Orthorhombic PdPt5Ag2 from first principles

PdPt5Ag2 was modelled from Pd3Ag (Cmmm; itself a constructed crystal) by replacing 83.3% of the Pd by Pt in an ordered pattern.

How was it computed?
We optimised the atoms and lattice with plane-wave r2SCAN, keeping the symmetry. For comparison we relaxed it with PBEsol and the machine-learned potential PET-MAD-S 1.6.

Computing times, on virtual CPUs of a shared AMD EPYC server
Method | k-points | One run
r2SCAN | 10×10×10 | 2.2 min on 1 CPU
PBEsol | 10×10×10 | 86 s on 1 CPU
r2SCAN+D3(BJ)-ATM | 10×10×10 | 88 s on 1 CPU
PET-MAD-S 1.6 | n/a | under 1 s on 1 CPU
One run is the wall time to compute the 8-atom cell from scratch, at fixed geometry with those k-points, plus any analysis of its bands, orbitals and charges, which differs between methods.

The density of states is a broadened average over interpolated bands, and can be 20% or more from the value at the Fermi level itself.

Where are the atoms?
The crystal is orthorhombic (Immm). Its primitive cell in JSON:
{"lattice_angstrom": [[5.5528, 0.0, 0.0], [0.0, 0.0, 5.5342], [2.7764, -4.0559, 2.7671]], "species": ["Pt", "Pt", "Pt", "Pt", "Pt", "Pd", "Ag", "Ag"], "fractional": [[0.0, 0.0, 0.0], [0.5, 0.5, 0.5], [0.5, 0.0, 0.5], [0.0, 0.0, 0.5], [0.0, 0.5, 0.5], [0.0, 0.5, 0.0], [0.5, 0.0, 0.0], [0.5, 0.5, 0.0]]}

What does the calculation predict?
Property | r2SCAN | PBEsol | PET-MAD-S 1.6
Formation energy (eV/atom) | −0.031 | −0.005 | −0.026
Volume per atom (Å³) | 15.58 | 15.24 | 15.66
Bulk modulus (GPa) | n/a | 231 | 189
Density of states within 0.4 eV of E_F (states/eV per atom) | 0.87 | 0.97 | n/a
Shear modulus (GPa) | n/a | 73 | 50

It has no band gap in r2SCAN, and the states at the Fermi level are mainly Pt d.

What is known of its stability?
At 0 K, r2SCAN finds no imaginary vibration at the zone centre. Its r2SCAN energy of mixing from Pd3Ag and Pt3Ag in the Cmmm structure is +5 meV/atom.